Relaxed structures: P63/mmc Co(0001) on Pm-3m ScAl3(111)

16 cells of Co(0001) on 3 of ScAl3(111), with [2-1-10] along [1-21]; the film is strained by +1.3% and +1.3% in the plane and −1.4% along its normal. The learned potential PET-MAD placed the film on the substrate, for up to three pairs of terminations. DFT then relaxed up to 6 Å on each side of the interface, with the rest of the substrate held and the rest of the film rigid, and the same atoms of each slab alone.

The interface (Al45Co96Sc15), relaxed in r2SCAN+rVV10:
156
Lattice="0 9.9926 0 -8.6538 -4.9963 0 0 0 34.56" pbc="T T F"
Al -7.195 -4.149 6.565
Al -5.771 -1.688 6.566
Al -7.231 0.847 6.567
Al -4.311 0.848 6.565
Al -1.462 0.847 6.567
Al -2.887 3.308 6.566
Al -4.347 5.843 6.567
Al -1.426 5.844 6.565
Al -0.002 8.304 6.566
Sc -2.889 -1.661 6.652
Sc -5.774 3.335 6.652
Sc -0.005 3.335 6.652
Al -7.203 -2.502 8.967
Al -4.34 -2.502 8.967
Sc -5.772 0.001 9.029
Al -2.888 0.013 8.966
Sc -0.003 0.001 9.029
Al -7.224 2.494 8.967
Al -4.318 2.494 8.967
Al -1.455 2.494 8.967
Al -5.772 5.01 8.966
Sc -2.888 4.997 9.029
Al -0.003 5.01 8.966
Al -1.434 7.49 8.967
Sc -5.769 -3.331 11.347
Al -7.212 -0.833 11.347
Al -4.327 -0.833 11.347
Al -1.442 -0.833 11.347
Al -5.769 1.665 11.347
Sc -2.885 1.665 11.347
Al 0 1.665 11.347
Al -7.212 4.164 11.347
Al -4.327 4.164 11.347
Al -1.442 4.164 11.347
Al -2.885 6.662 11.347
Sc 0 6.662 11.347
Al -7.217 -4.165 13.664
Al -5.767 -1.662 13.667
Al -7.227 0.838 13.687
Al -4.317 0.834 13.68
Al -1.456 0.847 13.683
Al -8.649 3.321 13.675
Sc -5.769 3.324 13.687
Al -2.894 3.32 13.681
Sc -0.002 3.336 13.686
Al -4.33 5.831 13.673
Al -1.435 5.841 13.68
Sc -2.874 8.328 13.683
Al -7.135 -2.555 15.988
Al -4.391 -2.532 15.988
Sc -5.772 -0.008 15.968
Sc 0.001 0.004 15.958
Sc -2.888 4.997 15.968
Al -5.774 5.084 15.992
Al -2.817 -0.046 16.088
Al -7.141 2.448 16.1
Al -4.382 2.453 16.094
Al -1.447 2.585 16.097
Al -0.069 4.967 16.105
Al -1.431 7.576 16.092
Co -5.725 -3.301 18.04
Co -7.789 -4.478 18.226
Co -7.962 -1.993 18.162
Co -3.489 -2.015 18.16
Co -1.427 -0.816 18.164
Co -7.782 0.521 18.208
Co -3.678 0.509 18.208
Co -1.393 1.566 18.214
Co -5.737 1.715 18.172
Co -8.016 3.013 18.215
Co -3.46 3.001 18.2
Co -5.721 4.102 18.171
Co -1.388 4.176 18.176
Co -1.393 6.55 18.209
Co -5.706 -0.92 18.261
Co -3.663 5.492 18.256
Co -8.627 -3.297 20.138
Co -6.499 -2.103 20.122
Co -8.602 -0.771 20.127
Co -4.269 -0.792 20.146
Co -6.413 0.433 20.14
Co -2.159 0.42 20.143
Co -4.292 1.732 20.14
Co -6.489 2.939 20.127
Co -2.089 2.922 20.141
Co -8.626 4.24 20.133
Co -4.283 4.171 20.143
Co -6.387 5.424 20.116
Co -2.151 5.407 20.143
Co -4.311 6.754 20.123
Co -2.104 7.906 20.121
Co -8.616 1.696 20.157
Co -7.88 -4.542 22.177
Co -5.727 -3.296 22.186
Co -7.895 -2.039 22.184
Co -3.555 -2.046 22.183
Co -5.73 -0.806 22.178
Co -1.402 -0.802 22.183
Co -7.882 0.456 22.185
Co -3.571 0.458 22.191
Co -5.729 1.706 22.185
Co -1.398 1.691 22.189
Co -7.897 2.957 22.184
Co -3.556 2.955 22.191
Co -5.73 4.193 22.182
Co -1.395 4.199 22.186
Co -3.57 5.455 22.178
Co -1.402 6.69 22.186
Co -8.614 -3.299 24.137
Co -6.451 -2.05 24.137
Co -8.614 -0.801 24.137
Co -4.287 -0.801 24.137
Co -6.451 0.448 24.137
Co -2.124 0.448 24.137
Co -8.614 1.697 24.137
Co -4.287 1.697 24.137
Co -6.451 2.946 24.137
Co -2.124 2.946 24.137
Co -8.614 4.195 24.137
Co -4.287 4.195 24.137
Co -6.451 5.444 24.137
Co -2.124 5.444 24.137
Co -4.287 6.693 24.137
Co -2.124 7.942 24.137
Co -7.893 -4.548 26.11
Co -5.729 -3.299 26.11
Co -7.893 -2.05 26.11
Co -3.566 -2.05 26.11
Co -5.729 -0.801 26.11
Co -1.403 -0.801 26.11
Co -7.893 0.448 26.11
Co -3.566 0.448 26.11
Co -5.729 1.697 26.11
Co -1.403 1.697 26.11
Co -7.893 2.946 26.11
Co -3.566 2.946 26.11
Co -5.729 4.195 26.11
Co -1.403 4.195 26.11
Co -3.566 5.444 26.11
Co -1.403 6.693 26.11
Co -8.614 -3.299 28.083
Co -6.451 -2.05 28.083
Co -8.614 -0.801 28.083
Co -4.287 -0.801 28.083
Co -6.451 0.448 28.083
Co -2.124 0.448 28.083
Co -8.614 1.697 28.083
Co -4.287 1.697 28.083
Co -6.451 2.946 28.083
Co -2.124 2.946 28.083
Co -8.614 4.195 28.083
Co -4.287 4.195 28.083
Co -6.451 5.444 28.083
Co -2.124 5.444 28.083
Co -4.287 6.693 28.083
Co -2.124 7.942 28.083

The strained slab of P63/mmc Co(0001) alone (Co96), relaxed in r2SCAN+rVV10:
96
Lattice="0 9.9926 0 -8.6538 -4.9963 0 0 0 23.04" pbc="T T F"
Co -7.897 -4.554 6.6
Co -5.733 -3.304 6.6
Co -7.897 -2.055 6.6
Co -3.57 -2.055 6.6
Co -5.733 -0.806 6.6
Co -1.406 -0.806 6.6
Co -7.897 0.443 6.6
Co -3.57 0.443 6.6
Co -5.733 1.692 6.6
Co -1.406 1.692 6.6
Co -7.897 2.941 6.6
Co -3.57 2.941 6.6
Co -5.733 4.19 6.6
Co -1.406 4.19 6.6
Co -3.57 5.439 6.6
Co -1.406 6.688 6.6
Co -8.625 -3.316 8.505
Co -6.461 -2.067 8.505
Co -8.625 -0.818 8.505
Co -4.298 -0.818 8.505
Co -6.461 0.431 8.505
Co -2.134 0.431 8.505
Co -8.625 1.68 8.505
Co -4.298 1.68 8.505
Co -6.461 2.929 8.505
Co -2.134 2.929 8.505
Co -8.625 4.178 8.505
Co -4.298 4.178 8.505
Co -6.461 5.427 8.505
Co -2.134 5.427 8.505
Co -4.298 6.676 8.505
Co -2.134 7.925 8.505
Co -7.887 -4.537 10.553
Co -5.724 -3.288 10.553
Co -7.887 -2.039 10.553
Co -3.56 -2.039 10.553
Co -5.724 -0.79 10.553
Co -1.397 -0.79 10.553
Co -7.887 0.459 10.553
Co -3.56 0.459 10.553
Co -5.724 1.708 10.553
Co -1.397 1.708 10.553
Co -7.887 2.957 10.553
Co -3.56 2.957 10.553
Co -5.724 4.206 10.553
Co -1.397 4.206 10.553
Co -3.56 5.455 10.553
Co -1.397 6.705 10.553
Co -8.614 -3.299 12.506
Co -6.451 -2.049 12.506
Co -8.614 -0.8 12.506
Co -4.287 -0.8 12.506
Co -6.451 0.449 12.506
Co -2.124 0.449 12.506
Co -8.614 1.698 12.506
Co -4.287 1.698 12.506
Co -6.451 2.947 12.506
Co -2.124 2.947 12.506
Co -8.614 4.196 12.506
Co -4.287 4.196 12.506
Co -6.451 5.445 12.506
Co -2.124 5.445 12.506
Co -4.287 6.694 12.506
Co -2.124 7.943 12.506
Co -7.893 -4.548 14.479
Co -5.73 -3.299 14.479
Co -7.893 -2.049 14.479
Co -3.566 -2.049 14.479
Co -5.73 -0.8 14.479
Co -1.403 -0.8 14.479
Co -7.893 0.449 14.479
Co -3.566 0.449 14.479
Co -5.73 1.698 14.479
Co -1.403 1.698 14.479
Co -7.893 2.947 14.479
Co -3.566 2.947 14.479
Co -5.73 4.196 14.479
Co -1.403 4.196 14.479
Co -3.566 5.445 14.479
Co -1.403 6.694 14.479
Co -8.614 -3.299 16.452
Co -6.451 -2.049 16.452
Co -8.614 -0.8 16.452
Co -4.287 -0.8 16.452
Co -6.451 0.449 16.452
Co -2.124 0.449 16.452
Co -8.614 1.698 16.452
Co -4.287 1.698 16.452
Co -6.451 2.947 16.452
Co -2.124 2.947 16.452
Co -8.614 4.196 16.452
Co -4.287 4.196 16.452
Co -6.451 5.445 16.452
Co -2.124 5.445 16.452
Co -4.287 6.694 16.452
Co -2.124 7.943 16.452
